Relaxed point defects in CaGa2O4 (Pna21)

Each is one defect in a periodic cell, named by the atoms that it adds and removes. Nearby atoms may have rearranged, and its site needn't be the most stable one. Unless it was free, the lattice is the bulk crystal's, which may come from another functional.

Ti in place of one Ca atom (Ca15Ga32O64Ti, charge +1, atomic moments summing to 0.9 μB), loosely relaxed in r2SCAN:
112
Lattice="0 7.7279 9.1339 0 7.7279 -9.1339 -10.3278 7.7279 0" pbc="T T T"
O -4.701 10.265 -7.355
O -8.271 13.822 -7.416
O -9.889 16.647 -7.335
O -3.066 8.004 -6.226
O -1.823 10.533 -6.115
Ga -3.53 9.803 -6.012
Ga -9.006 12.966 -5.908
O -5.615 13.538 -5.9
O -0.465 5.736 -5.827
Ca -1.152 7.648 -4.528
O -4.156 10.621 -4.451
Ca -6.329 11.64 -4.547
O -9.356 16.451 -4.432
O -8.194 13.362 -4.267
O -3.035 13.6 -4.35
Ca -1.799 11.7 -4.162
Ca -7.043 15.346 -4.163
O -4.831 7.97 -3.597
O -9.923 19.137 -3.642
O -4.902 15.631 -3.5
O -10.081 11.336 -3.441
Ga -4.2 6.359 -2.987
O -2.094 9.29 -2.958
Ga -3.954 9.46 -3.002
Ga -9.127 9.833 -2.99
O -7.277 10.054 -2.989
Ga -4.196 14.019 -2.973
Ga -9.108 17.625 -3.003
Ga -9.348 12.915 -2.875
O -7.249 17.722 -2.948
O -0.393 6.4 -2.704
O -5.621 12.877 -2.708
O -2.067 4.097 -1.663
O -2.03 11.792 -1.682
O -7.271 15.184 -1.659
O -7.246 7.639 -1.599
Ga -1.309 2.39 -1.484
Ga -1.585 5.876 -1.404
O -3.32 6.528 -1.402
O -9.936 9.399 -1.394
Ga -6.54 9.352 -1.421
O -4.747 9.806 -1.352
Ga -1.341 10.081 -1.431
Ga -6.719 13.438 -1.358
Ga -1.573 13.573 -1.409
O -3.33 14.176 -1.371
Ga -6.496 16.891 -1.441
O -9.885 17.323 -1.356
O -8.439 12.662 -1.265
O -4.731 17.453 -1.323
Ca -3.994 3.857 -0.01
Ca -9.219 7.632 -0.043
Ca -3.963 11.629 -0.021
Ca -9.187 15.473 -0.048
O -2.088 2.033 0.177
O -6.118 4.986 0.172
O -0.946 6.661 0.156
O -2.146 9.684 0.192
O -7.334 10.024 0.202
O -6.219 12.587 0.245
O -0.981 14.374 0.167
O -7.299 17.347 0.174
Ca -3.394 7.812 0.446
Ca -3.256 15.542 0.438
Ca -8.436 19.295 0.454
Ti -8.276 11.756 0.578
O -5.674 7.682 0.856
O -5.477 15.247 0.897
O -0.026 4.047 0.959
O -0.305 11.735 1.012
Ga -0.863 2.443 1.493
Ga -1.154 5.464 1.548
Ga -6.185 9.31 1.547
Ga -6.122 16.87 1.521
O -3.028 5.404 1.626
Ga -6.414 6.163 1.604
Ga -0.976 10.114 1.563
Ga -1.205 13.214 1.618
O -8.262 13.7 1.574
Ga -6.374 13.842 1.645
O -3.068 13.171 1.681
O -4.677 10.319 1.768
O -9.879 16.702 1.772
O -8.286 11.308 2.758
O -3.199 7.949 2.863
O -7.071 16.433 3.021
O -8.251 18.997 2.956
Ga -3.807 6.212 3.14
O -7.022 8.927 3.118
Ga -8.775 9.518 3.119
Ga -8.751 17.208 3.125
O -0.47 5.781 3.24
Ga -3.618 9.741 3.154
O -1.848 10.3 3.161
Ga -9.037 12.982 3.176
Ga -3.811 14.033 3.171
O -5.604 13.543 3.288
Ca -1.2 7.721 4.538
Ca -6.333 11.642 4.62
O -4.235 10.565 4.712
O -8.179 13.427 4.748
O -9.358 16.417 4.698
O -3.022 13.608 4.802
Ca -1.868 11.654 4.969
Ca -6.989 15.356 5.006
O -2.125 9.297 6.166
Ga -3.975 9.399 6.152
Ga -9.342 13.03 6.15
O -0.518 6.35 6.308
O -5.713 13.051 6.35
O -8.509 12.974 7.779
Ga -6.735 13.583 7.782

Ti in place of one Ca atom (Ca15Ga32O64Ti, charge -2), loosely relaxed in r2SCAN:
112
Lattice="0 7.7279 9.1339 0 7.7279 -9.1339 -10.3278 7.7279 0" pbc="T T T"
Ga -6.422 13.814 -7.545
O -8.28 13.847 -7.397
O -4.683 10.336 -7.322
O -9.988 16.603 -7.235
O -2.931 8.085 -6.173
O -1.828 10.669 -6.144
Ga -3.494 9.858 -6
Ga -9.028 12.974 -5.907
O -5.623 13.507 -5.893
O -0.495 5.703 -5.812
Ca -1.141 7.639 -4.543
Ca -6.341 11.635 -4.493
O -4.146 10.649 -4.423
O -9.313 16.428 -4.395
O -8.214 13.298 -4.254
O -3.06 13.57 -4.345
Ca -7.001 15.243 -4.226
Ca -1.824 11.704 -4.131
O -4.827 7.989 -3.641
O -4.864 15.691 -3.607
O -10.012 19.086 -3.552
O -10.122 11.333 -3.281
Ga -4.184 6.367 -3.041
O -2.073 9.331 -2.965
Ga -3.947 9.457 -2.99
Ga -9.155 9.785 -2.995
O -7.308 10.02 -2.994
Ga -4.219 14.073 -2.989
Ga -9.085 17.608 -2.974
O -7.268 17.984 -2.891
Ga -9.262 12.894 -2.756
O -0.346 6.38 -2.695
O -5.736 13.062 -2.745
O -7.41 15.363 -1.89
O -2.13 4.159 -1.671
O -7.238 7.537 -1.688
O -2.094 11.818 -1.629
Ga -1.295 2.471 -1.53
O -3.296 6.667 -1.468
O -3.269 14.342 -1.452
Ga -6.543 16.982 -1.493
Ga -1.593 5.932 -1.414
O -9.99 9.321 -1.417
Ga -6.581 9.27 -1.434
O -4.791 9.8 -1.361
Ga -1.315 10.124 -1.436
Ga -1.574 13.588 -1.401
O -9.854 17.357 -1.3
O -4.752 17.459 -1.346
O -8.513 20.602 -1.341
Ga -6.582 13.744 -1.168
O -8.327 12.695 -1.132
Ca -9.143 15.426 -0.062
Ca -3.987 3.833 -0.014
Ca -9.161 7.71 0.024
O -2.085 2.097 0.148
Ca -4.036 11.54 0.072
O -6.146 4.895 0.16
O -0.952 6.703 0.158
O -7.531 9.706 0.168
O -2.119 9.683 0.176
O -0.957 14.388 0.175
O -7.223 17.219 0.233
Ca -3.129 15.563 0.431
Ca -8.464 19.174 0.44
Ca -3.421 7.855 0.471
Ti -8.224 11.705 0.64
O -0.058 4.048 0.897
O -5.679 7.611 0.889
O -0.319 11.748 1.002
O -6.363 11.84 0.964
Ga -6.293 13.717 1.391
O -5.144 15.25 1.371
Ga -0.865 2.473 1.492
Ga -1.164 5.466 1.528
Ga -6.213 9.301 1.498
O -3.051 5.418 1.57
Ga -0.962 10.11 1.551
O -3.097 13.216 1.645
Ga -1.232 13.219 1.621
O -8.252 13.708 1.561
Ga -6.04 16.84 1.61
O -4.507 9.993 1.663
O -9.818 16.746 1.716
O -8.428 11.33 2.829
O -3.08 7.881 2.914
O -8.29 19.02 2.931
Ga -3.803 6.173 3.125
O -7.015 9.011 3.126
Ga -8.799 9.526 3.143
Ga -3.941 14.2 3.067
O -7.027 16.583 3.123
Ga -8.748 17.228 3.129
O -0.483 5.838 3.215
Ga -3.568 9.66 3.188
O -1.819 10.309 3.157
Ga -9.034 13.072 3.16
O -5.681 13.55 3.249
Ca -6.347 11.674 4.505
Ca -1.227 7.693 4.565
O -4.232 10.597 4.657
O -3.055 13.659 4.698
O -9.412 16.413 4.662
O -8.208 13.408 4.782
Ca -1.862 11.735 4.92
Ca -6.956 15.292 4.952
O -2.134 9.371 6.129
Ga -3.985 9.455 6.127
Ga -9.356 12.973 6.173
O -0.527 6.308 6.292
O -5.663 13.014 6.322
Ga -6.743 13.483 7.741

Ti in place of one Ca atom (Ca15Ga32O64Ti, charge -1, atomic moments summing to 0.9 μB), loosely relaxed in r2SCAN:
112
Lattice="0 7.7279 9.1339 0 7.7279 -9.1339 -10.3278 7.7279 0" pbc="T T T"
Ga -6.435 13.848 -7.503
O -4.617 10.178 -7.411
O -8.268 14.068 -7.327
O -2.989 7.965 -6.162
O -1.807 10.441 -6.052
Ga -3.523 9.732 -6.008
O -0.494 5.838 -5.87
Ga -9.036 13.105 -5.918
O -5.629 13.49 -5.876
Ca -6.336 11.505 -4.62
Ca -1.204 7.645 -4.502
O -9.401 16.464 -4.45
O -4.151 10.539 -4.449
O -3.046 13.577 -4.384
O -8.223 13.45 -4.267
Ca -7.129 15.469 -4.308
Ca -1.849 11.667 -4.163
O -4.954 7.89 -3.586
O -4.964 15.586 -3.58
O -10.06 11.347 -3.537
O -10.207 18.97 -3.109
Ga -4.229 6.283 -3.017
Ga -3.935 9.34 -3.027
O -2.075 9.319 -2.952
Ga -9.098 9.879 -2.988
O -7.263 10.027 -2.963
Ga -4.254 13.969 -3.026
Ga -9.347 12.926 -2.891
Ga -9.156 17.455 -2.898
O -5.605 12.76 -2.77
O -7.295 17.613 -2.84
O -0.448 6.337 -2.715
O -2.13 4.115 -1.673
O -7.25 7.457 -1.687
O -2.138 11.888 -1.638
O -7.287 15.054 -1.608
Ga -1.347 2.426 -1.454
Ga -6.459 9.138 -1.537
Ga -1.25 10.217 -1.485
O -3.28 14.405 -1.53
Ga -1.614 5.908 -1.362
O -3.323 6.615 -1.448
Ga -6.725 13.279 -1.395
Ga -1.588 13.66 -1.426
Ga -6.492 16.728 -1.397
O -4.678 9.624 -1.347
O -9.849 9.694 -1.272
O -8.434 12.495 -1.32
O -4.714 17.282 -1.302
O -8.499 20.53 -1.287
O -9.868 17.175 -1.206
Ca -4.056 3.818 -0.036
Ca -9.11 7.694 0.015
O -7.288 9.697 0.043
Ca -3.937 11.587 -0.029
O -2.106 9.762 0.14
O -5.821 12.865 0.122
O -0.958 14.48 0.146
O -2.116 1.953 0.17
O -6.168 4.916 0.24
O -0.976 6.737 0.182
Ca -9.118 15.417 0.194
Ti -8.79 11.09 0.263
O -7.211 17.143 0.28
Ca -3.489 7.991 0.366
Ca -3.375 15.523 0.423
Ca -8.499 19.055 0.446
O -0.363 4.088 0.758
O -0.328 11.828 0.945
O -5.672 7.679 1.063
Ga -0.96 2.477 1.503
Ga -0.988 10.208 1.53
O -5.336 15.115 1.55
O -3.097 5.362 1.618
Ga -1.237 5.531 1.564
Ga -6.279 9.37 1.582
O -9.593 9.451 1.587
O -7.863 11.912 1.62
O -3.075 13.213 1.607
Ga -1.229 13.296 1.579
O -4.625 10.2 1.693
Ga -6.512 13.553 1.707
Ga -6.086 16.777 1.705
O -9.801 16.917 1.774
O -8.139 14.357 2.218
O -3.117 7.927 2.862
O -8.341 19.154 2.894
Ga -3.838 6.223 3.111
Ga -3.601 9.71 3.136
O -1.868 10.378 3.118
Ga -8.973 12.78 3.106
Ga -3.957 14.056 3.063
O -0.447 5.734 3.214
O -7.072 9.481 3.234
Ga -8.747 17.353 3.203
Ga -8.922 10.123 3.321
O -6.93 16.967 3.314
O -5.621 13.241 3.361
Ca -1.152 7.629 4.53
O -4.169 10.462 4.745
Ca -6.276 11.471 4.713
O -3.094 13.593 4.729
Ca -7.076 15.149 4.696
O -9.363 16.436 4.713
O -8.189 13.138 4.85
Ca -1.903 11.682 4.966
Ga -3.932 9.257 6.166
O -2.065 9.264 6.195
Ga -9.368 12.877 6.234
O -0.441 6.352 6.328
O -5.576 12.804 6.503
Ga -6.754 13.421 7.771

Ti in place of one Ca atom (Ca15Ga32O64Ti, charge +2), loosely relaxed in HSE06:
112
Lattice="0 7.7279 9.1339 0 7.7279 -9.1339 -10.3278 7.7279 0" pbc="T T T"
O -4.707 10.236 -7.355
O -8.258 13.816 -7.388
O -3.058 8.013 -6.215
O -1.824 10.575 -6.176
Ga -3.519 9.808 -6.028
Ga -8.994 12.958 -5.89
O -5.595 13.538 -5.92
O -0.442 5.739 -5.83
Ca -1.141 7.625 -4.494
O -4.153 10.611 -4.472
Ca -6.312 11.657 -4.541
O -9.38 16.476 -4.461
O -3.048 13.575 -4.346
Ca -1.785 11.686 -4.17
O -8.193 13.357 -4.233
Ca -7.042 15.363 -4.159
O -9.881 19.156 -3.695
O -4.841 7.983 -3.574
O -4.914 15.607 -3.473
O -10.09 11.347 -3.42
Ga -4.181 6.393 -2.969
O -2.119 9.305 -2.961
Ga -3.971 9.476 -3.009
Ga -9.154 9.831 -3.003
O -7.313 10.077 -2.974
Ga -4.193 14.009 -2.965
Ga -9.113 17.636 -3.034
O -7.261 17.678 -2.95
Ga -9.35 12.904 -2.865
O -0.364 6.39 -2.669
O -5.635 12.889 -2.685
O -2.014 11.782 -1.682
O -2.06 4.093 -1.639
O -7.256 7.683 -1.56
O -7.301 15.161 -1.611
Ga -1.329 2.378 -1.499
Ga -1.579 5.865 -1.401
O -3.278 6.569 -1.408
O -9.958 9.398 -1.417
Ga -6.57 9.398 -1.418
O -4.79 9.853 -1.375
Ga -1.358 10.07 -1.439
Ga -1.569 13.554 -1.411
O -3.321 14.153 -1.374
Ga -6.511 16.882 -1.432
O -9.906 17.327 -1.409
Ga -6.709 13.447 -1.34
O -4.759 17.463 -1.348
O -8.449 12.584 -1.186
Ca -9.252 7.629 -0.056
Ca -9.223 15.551 -0.064
Ca -4.028 3.839 0.001
Ca -3.953 11.617 -0.009
O -2.076 2.009 0.165
O -6.106 5.037 0.174
O -0.888 6.6 0.151
O -2.126 9.658 0.19
O -7.392 10.134 0.243
O -0.977 14.346 0.159
O -7.294 17.367 0.175
O -6.269 12.58 0.264
Ca -3.249 15.512 0.442
Ca -3.419 7.82 0.452
Ca -8.425 19.328 0.46
Ti -8.332 11.809 0.576
O -5.704 7.722 0.866
O -10.254 11.733 0.877
O -5.482 15.247 0.888
O -0.295 11.731 1.03
Ga -0.868 2.403 1.471
Ga -1.142 5.454 1.544
O -8.236 13.594 1.548
Ga -6.131 16.862 1.519
O -2.998 5.408 1.623
Ga -6.413 6.189 1.611
Ga -6.199 9.336 1.562
Ga -0.984 10.124 1.569
Ga -1.187 13.209 1.624
O -3.046 13.189 1.693
Ga -6.339 13.851 1.657
O -9.88 8.928 1.773
O -4.679 10.304 1.759
O -9.89 16.72 1.779
O -8.298 11.299 2.641
O -3.207 7.94 2.869
O -7.103 16.382 2.984
O -8.245 18.99 2.986
Ga -3.793 6.199 3.14
O -7.036 8.941 3.114
Ga -8.779 9.498 3.096
Ga -3.624 9.729 3.146
O -1.878 10.32 3.142
Ga -8.75 17.208 3.118
O -0.429 5.736 3.206
Ga -9.013 12.948 3.208
Ga -3.784 14.039 3.186
O -5.572 13.532 3.274
Ca -1.193 7.703 4.563
O -4.247 10.53 4.705
Ca -6.272 11.67 4.696
O -8.16 13.429 4.744
O -9.367 16.432 4.686
O -3.025 13.606 4.819
Ca -1.883 11.637 4.968
Ca -6.986 15.382 5.005
Ga -3.996 9.38 6.148
O -2.149 9.297 6.162
Ga -9.328 13.03 6.152
O -0.513 6.319 6.308
O -5.694 13.1 6.381
O -8.48 12.983 7.76
Ga -6.728 13.628 7.796

Ti in place of one Ca atom (Ca15Ga32O64Ti, charge +1, atomic moments summing to 0.9 μB), relaxed in HSE06:
112
Lattice="0 7.7279 9.1339 0 7.7279 -9.1339 -10.3278 7.7279 0" pbc="T T T"
O -4.696 10.238 -7.356
O -8.246 13.817 -7.422
O -3.077 7.994 -6.21
O -1.84 10.522 -6.114
Ga -3.538 9.787 -6.011
O -0.44 5.765 -5.855
Ga -8.992 12.985 -5.912
O -5.589 13.507 -5.929
Ca -1.144 7.64 -4.517
O -4.177 10.591 -4.459
Ca -6.322 11.651 -4.54
O -9.374 16.479 -4.443
O -8.198 13.389 -4.269
O -3.046 13.574 -4.347
Ca -1.807 11.677 -4.156
Ca -7.043 15.376 -4.15
O -4.838 7.958 -3.576
O -9.937 19.144 -3.623
O -10.07 11.355 -3.465
O -4.896 15.626 -3.51
Ga -4.19 6.359 -2.981
O -2.115 9.307 -2.953
Ga -3.968 9.451 -3.006
Ga -9.148 9.849 -3.002
O -7.301 10.043 -2.978
Ga -4.194 14.028 -2.973
Ga -9.123 17.633 -3.01
Ga -9.343 12.92 -2.884
O -7.27 17.708 -2.94
O -0.4 6.376 -2.711
O -5.632 12.911 -2.72
O -2.032 11.791 -1.661
O -2.051 4.088 -1.638
O -7.242 7.641 -1.571
O -7.263 15.192 -1.627
Ga -1.33 2.374 -1.473
Ga -1.575 5.863 -1.406
O -3.293 6.535 -1.415
O -9.951 9.417 -1.414
Ga -6.553 9.358 -1.418
O -4.772 9.822 -1.377
Ga -1.354 10.08 -1.43
Ga -6.728 13.443 -1.369
Ga -1.574 13.565 -1.409
O -3.312 14.196 -1.39
Ga -6.509 16.906 -1.429
O -9.909 17.308 -1.383
O -4.754 17.477 -1.353
O -8.432 12.648 -1.28
Ca -4.007 3.838 0.007
Ca -9.236 7.665 -0.033
Ca -3.978 11.6 -0.005
Ca -9.199 15.509 -0.039
O -0.925 6.638 0.147
O -2.081 2.006 0.187
O -6.104 5 0.16
O -2.129 9.662 0.196
O -7.333 10.023 0.213
O -6.216 12.592 0.222
O -0.969 14.357 0.158
O -7.286 17.372 0.187
Ca -3.373 7.788 0.453
Ca -3.256 15.516 0.451
Ca -8.436 19.315 0.457
Ti -8.292 11.751 0.571
O -5.642 7.672 0.882
O -5.476 15.256 0.923
O -0.031 4.035 0.967
O -0.303 11.733 1.02
Ga -0.88 2.444 1.506
Ga -1.14 5.467 1.549
Ga -6.129 16.867 1.535
O -3.003 5.413 1.629
Ga -6.397 6.156 1.597
Ga -6.186 9.285 1.55
Ga -0.981 10.124 1.569
Ga -1.193 13.212 1.612
O -8.236 13.671 1.559
Ga -6.351 13.829 1.626
O -3.05 13.183 1.679
O -9.882 8.957 1.789
O -4.685 10.287 1.766
O -9.875 16.735 1.777
O -8.288 11.315 2.763
O -3.192 7.941 2.879
O -7.079 16.46 3.031
O -8.257 19.014 2.968
Ga -3.795 6.203 3.142
O -7.044 8.914 3.101
Ga -8.777 9.528 3.117
Ga -3.622 9.729 3.148
O -1.875 10.328 3.141
Ga -8.752 17.231 3.128
O -0.435 5.798 3.217
Ga -9.013 12.995 3.173
Ga -3.802 14.019 3.174
O -5.586 13.517 3.256
Ca -1.188 7.699 4.566
Ca -6.318 11.66 4.639
O -4.249 10.543 4.698
O -9.374 16.445 4.688
O -8.187 13.444 4.752
O -3.033 13.587 4.804
Ca -1.872 11.636 4.978
Ca -6.994 15.38 5.009
Ga -3.993 9.397 6.141
Ga -9.341 13.027 6.15
O -2.146 9.311 6.171
O -0.513 6.335 6.321
O -5.703 13.066 6.357
O -8.482 12.948 7.753
Ga -6.732 13.585 7.778

Ti in place of one Ca atom (Ca15Ga32O64Ti), relaxed in HSE06:
112
Lattice="0 7.7279 9.1339 0 7.7279 -9.1339 -10.3278 7.7279 0" pbc="T T T"
Ga -6.407 13.866 -7.515
O -4.644 10.257 -7.353
O -8.251 13.975 -7.385
O -3.048 7.955 -6.133
O -1.816 10.424 -6.063
Ga -3.541 9.726 -5.999
O -0.441 5.927 -5.902
Ga -9.012 13.125 -5.897
O -5.59 13.452 -5.923
Ca -6.311 11.523 -4.611
Ca -1.147 7.654 -4.469
O -9.416 16.582 -4.507
O -4.157 10.508 -4.429
O -3.058 13.533 -4.365
O -8.228 13.525 -4.253
Ca -7.138 15.547 -4.274
Ca -1.851 11.624 -4.132
O -10.019 11.368 -3.563
O -4.963 15.563 -3.563
O -4.904 7.857 -3.549
O -10.114 19.069 -3.307
Ga -4.185 6.272 -2.963
Ga -3.952 9.333 -3.004
Ga -9.117 9.873 -3.01
O -7.282 9.983 -2.977
Ga -4.259 13.955 -3.016
O -2.101 9.29 -2.914
Ga -9.323 12.921 -2.895
Ga -9.171 17.553 -2.933
O -7.309 17.593 -2.858
O -5.654 12.8 -2.759
O -0.4 6.332 -2.684
O -7.23 7.451 -1.672
O -2.075 4.087 -1.639
O -2.067 11.831 -1.614
Ga -6.487 9.135 -1.535
O -3.285 14.299 -1.505
O -7.304 15.067 -1.523
Ga -1.375 2.373 -1.435
Ga -1.573 5.875 -1.356
O -3.278 6.573 -1.407
Ga -1.321 10.124 -1.416
Ga -6.714 13.313 -1.351
Ga -1.574 13.616 -1.423
Ga -6.533 16.769 -1.368
O -4.727 9.641 -1.348
O -9.875 9.675 -1.31
O -8.415 12.412 -1.3
O -9.916 17.209 -1.285
O -4.757 17.312 -1.318
O -8.467 20.518 -1.327
Ca -4.058 3.828 -0.014
Ca -9.124 7.679 0.007
O -7.38 9.679 0.028
Ca -3.939 11.585 0.01
O -5.819 12.847 0.147
O -0.941 14.434 0.138
O -2.115 1.911 0.191
O -6.117 4.973 0.215
O -0.898 6.676 0.171
O -2.127 9.702 0.205
Ti -8.797 11.092 0.187
Ca -9.134 15.479 0.185
O -7.262 17.296 0.258
Ca -3.497 7.921 0.409
Ca -3.384 15.468 0.419
Ca -8.491 19.209 0.506
O -0.27 4.036 0.761
O -0.345 11.801 1.003
O -5.697 7.722 1.074
O -5.441 15.26 1.287
O -7.865 11.752 1.419
Ga -0.97 2.448 1.507
O -3.024 5.383 1.618
Ga -1.168 5.517 1.565
Ga -6.302 9.401 1.566
O -9.583 9.486 1.561
Ga -1.003 10.193 1.577
Ga -1.202 13.297 1.592
O -4.666 10.232 1.718
O -3.045 13.216 1.651
Ga -6.419 13.708 1.669
Ga -6.12 16.893 1.655
O -9.833 16.896 1.81
O -8.148 14.2 2.107
O -3.158 7.917 2.883
O -8.347 19.161 2.958
Ga -3.806 6.19 3.121
Ga -3.634 9.695 3.136
O -1.914 10.368 3.135
O -0.428 5.757 3.212
O -7.086 9.512 3.213
Ga -8.971 12.798 3.161
Ga -3.837 13.995 3.167
Ga -8.764 17.364 3.207
Ga -8.89 10.171 3.266
O -5.572 13.372 3.321
O -6.968 16.927 3.267
Ca -1.157 7.612 4.549
O -4.213 10.444 4.738
Ca -6.257 11.539 4.702
O -9.396 16.454 4.703
O -8.158 13.248 4.849
O -3.037 13.54 4.805
Ca -7.03 15.224 4.765
Ca -1.9 11.594 5.02
Ga -3.986 9.265 6.165
O -2.119 9.266 6.213
Ga -9.345 12.948 6.213
O -0.433 6.381 6.365
O -5.554 12.818 6.49
Ga -6.736 13.42 7.75

Ti in place of one Ca atom (Ca15Ga32O64Ti, charge -1, atomic moments summing to 0.9 μB), loosely relaxed in HSE06:
112
Lattice="0 7.7279 9.1339 0 7.7279 -9.1339 -10.3278 7.7279 0" pbc="T T T"
Ga -6.396 13.837 -7.523
O -4.65 10.205 -7.374
O -8.24 13.971 -7.408
O -3.048 7.947 -6.136
O -1.851 10.423 -6.051
Ga -3.561 9.711 -5.997
O -0.443 5.92 -5.929
Ga -9.012 13.125 -5.919
O -5.592 13.426 -5.921
Ca -6.322 11.508 -4.612
Ca -1.182 7.633 -4.491
O -4.173 10.497 -4.427
O -3.05 13.532 -4.387
O -9.413 16.487 -4.436
O -8.233 13.511 -4.279
Ca -7.135 15.519 -4.222
Ca -1.883 11.606 -4.132
O -4.923 7.848 -3.599
O -10.013 11.365 -3.565
O -4.92 15.582 -3.605
O -10.19 19.002 -3.209
Ga -4.21 6.255 -3.017
Ga -3.965 9.307 -3.01
Ga -9.101 9.891 -2.984
Ga -4.244 13.969 -3.034
O -2.11 9.291 -2.916
O -7.271 10.007 -2.928
Ga -9.328 12.937 -2.901
Ga -9.177 17.505 -2.905
O -5.64 12.821 -2.797
O -7.314 17.634 -2.839
O -0.466 6.292 -2.74
O -2.114 4.082 -1.648
O -7.239 7.45 -1.62
O -2.105 11.846 -1.603
O -7.253 15.101 -1.591
O -3.308 6.569 -1.457
Ga -6.488 9.141 -1.49
O -3.261 14.351 -1.539
Ga -1.364 2.394 -1.413
Ga -1.6 5.87 -1.374
Ga -1.306 10.153 -1.437
Ga -6.725 13.316 -1.394
Ga -1.568 13.622 -1.438
Ga -6.521 16.797 -1.371
O -8.458 20.464 -1.375
O -4.709 9.601 -1.346
O -9.858 9.717 -1.275
O -8.434 12.546 -1.323
O -4.74 17.313 -1.321
O -9.912 17.19 -1.24
Ca -4.05 3.807 -0.002
Ca -3.949 11.56 0.011
O -0.963 6.717 0.149
Ca -9.114 7.718 0.051
O -7.299 9.677 0.095
O -5.814 12.848 0.097
O -0.928 14.437 0.119
O -2.117 1.901 0.198
O -6.125 4.944 0.198
O -2.123 9.715 0.192
Ca -9.129 15.455 0.205
Ti -8.801 11.089 0.279
O -7.243 17.247 0.28
Ca -3.447 7.894 0.385
Ca -3.392 15.472 0.41
Ca -8.487 19.174 0.479
O -0.395 4.063 0.752
O -0.339 11.805 0.97
O -5.617 7.683 1.136
O -5.399 15.173 1.395
Ga -0.979 2.473 1.528
Ga -1.22 5.533 1.541
O -3.078 5.425 1.597
Ga -6.269 9.353 1.62
O -9.609 9.47 1.585
Ga -0.995 10.2 1.56
O -7.877 11.945 1.614
O -3.051 13.22 1.612
Ga -1.208 13.293 1.568
Ga -6.5 13.597 1.653
Ga -6.118 16.809 1.683
O -4.657 10.235 1.757
O -9.835 16.897 1.817
O -8.126 14.392 2.155
O -3.109 7.931 2.91
O -8.36 19.156 2.93
Ga -3.827 6.226 3.119
O -1.89 10.403 3.127
Ga -8.95 12.829 3.059
Ga -3.902 14.008 3.099
O -0.409 5.777 3.157
O -7.087 9.458 3.25
Ga -3.6 9.708 3.152
Ga -8.76 17.358 3.21
Ga -8.921 10.133 3.333
O -5.608 13.314 3.314
O -6.947 16.967 3.302
Ca -1.13 7.604 4.534
Ca -6.272 11.498 4.674
O -3.075 13.53 4.743
Ca -7.039 15.163 4.682
O -9.37 16.457 4.725
O -4.177 10.461 4.753
O -8.189 13.188 4.796
Ca -1.889 11.626 5.016
Ga -3.946 9.268 6.167
O -2.081 9.268 6.223
Ga -9.357 12.882 6.175
O -0.433 6.337 6.326
O -5.593 12.825 6.451
Ga -6.75 13.411 7.738

Mn in place of one Ga atom (Ca16Ga31MnO64, charge +4, atomic moments summing to 3.6 μB), loosely relaxed in r2SCAN:
112
Lattice="0 7.7279 9.1339 0 7.7279 -9.1339 -10.3278 7.7279 0" pbc="T T T"
Ga -6.438 13.765 -7.565
O -8.296 13.85 -7.532
O -4.709 10.314 -7.353
O -3.21 7.988 -6.312
Ga -3.634 9.771 -5.974
Ga -9.028 13.061 -6
O -1.846 10.289 -5.922
O -5.667 13.453 -5.915
O -0.49 5.804 -5.849
Ca -1.192 7.799 -4.605
Ca -6.354 11.591 -4.569
O -4.209 10.554 -4.387
O -8.208 13.442 -4.377
O -3.047 13.6 -4.362
O -9.4 16.573 -4.406
Ca -1.953 11.655 -4.121
Ca -7.003 15.36 -4.144
O -4.845 15.658 -3.561
O -9.975 19.229 -3.56
O -10.032 11.445 -3.464
O -4.854 7.886 -3.414
Ga -4.194 6.225 -2.996
Ga -9.056 9.892 -2.957
Ga -9.339 13.133 -2.97
Ga -4.2 14.027 -2.985
O -2.097 9.281 -2.886
Ga -3.955 9.41 -2.938
O -7.214 9.98 -2.933
Ga -9.059 17.637 -2.946
O -7.217 17.74 -2.947
O -0.4 6.589 -2.764
O -5.632 12.9 -2.768
O -1.489 4.109 -1.944
O -7.299 7.448 -1.666
O -2.028 11.827 -1.692
O -8.499 20.413 -1.654
O -7.162 15.228 -1.648
Ga -1.246 2.306 -1.433
Ga -1.478 5.937 -1.447
O -3.332 6.083 -1.358
Ga -6.471 9.127 -1.423
Ga -1.343 10.111 -1.388
O -8.483 12.851 -1.394
Ga -6.717 13.437 -1.394
O -3.297 14.282 -1.414
Ga -6.441 16.938 -1.434
O -9.8 9.591 -1.3
O -4.699 9.655 -1.256
Ga -1.607 13.577 -1.325
O -9.856 17.449 -1.306
O -4.652 17.427 -1.29
Ca -4.069 3.927 0.025
Ca -4.018 11.556 0.046
Ca -9.125 15.459 -0.043
O -6.259 4.862 0.104
Ca -9.118 7.803 0.075
O -2.098 2.23 0.204
O -1.005 6.731 0.153
O -7.275 9.567 0.198
O -2.167 9.702 0.217
O -6.151 12.633 0.195
O -0.954 14.454 0.166
O -7.279 17.323 0.179
Ca -3.353 7.757 0.346
Ca -8.425 11.481 0.377
Ca -3.31 15.689 0.362
Ca -8.531 19.182 0.42
O -5.523 7.498 0.927
O -0.377 11.775 1
O -5.47 15.273 1.046
O -0.144 4.19 1.314
Ga -0.942 2.542 1.626
Ga -1.276 5.631 1.629
Ga -6.118 9.129 1.568
Ga -0.97 10.115 1.561
Ga -1.241 13.283 1.606
Ga -6.419 13.785 1.634
Ga -6.15 16.928 1.571
O -3.101 5.371 1.661
O -3.088 13.124 1.683
O -8.263 13.929 1.672
O -9.81 16.778 1.718
O -9.843 9.127 1.783
O -4.734 10.304 1.866
O -3.204 7.911 2.809
O -8.342 19.068 2.906
O -8.215 11.379 3.01
Ga -9.178 12.957 2.978
Ga -3.888 6.217 3.149
O -7.012 8.908 3.144
Ga -3.869 13.998 3.138
Ga -8.769 17.27 3.139
Ga -8.729 9.589 3.161
Ga -3.588 9.694 3.159
O -1.772 10.151 3.204
O -6.999 16.694 3.166
O -0.52 5.954 3.299
O -5.662 13.535 3.303
Ca -1.227 7.853 4.448
Ca -6.24 11.485 4.466
O -4.089 10.564 4.74
O -9.389 16.523 4.725
Ca -1.829 11.731 4.792
O -8.42 13.513 4.786
O -3.018 13.645 4.76
Ca -6.96 15.339 4.963
Mn -9.396 13.023 6.074
Ga -3.904 9.383 6.172
O -5.721 12.921 6.241
O -2.059 9.201 6.272
O -0.389 6.326 6.393
Ga -6.714 13.443 7.674
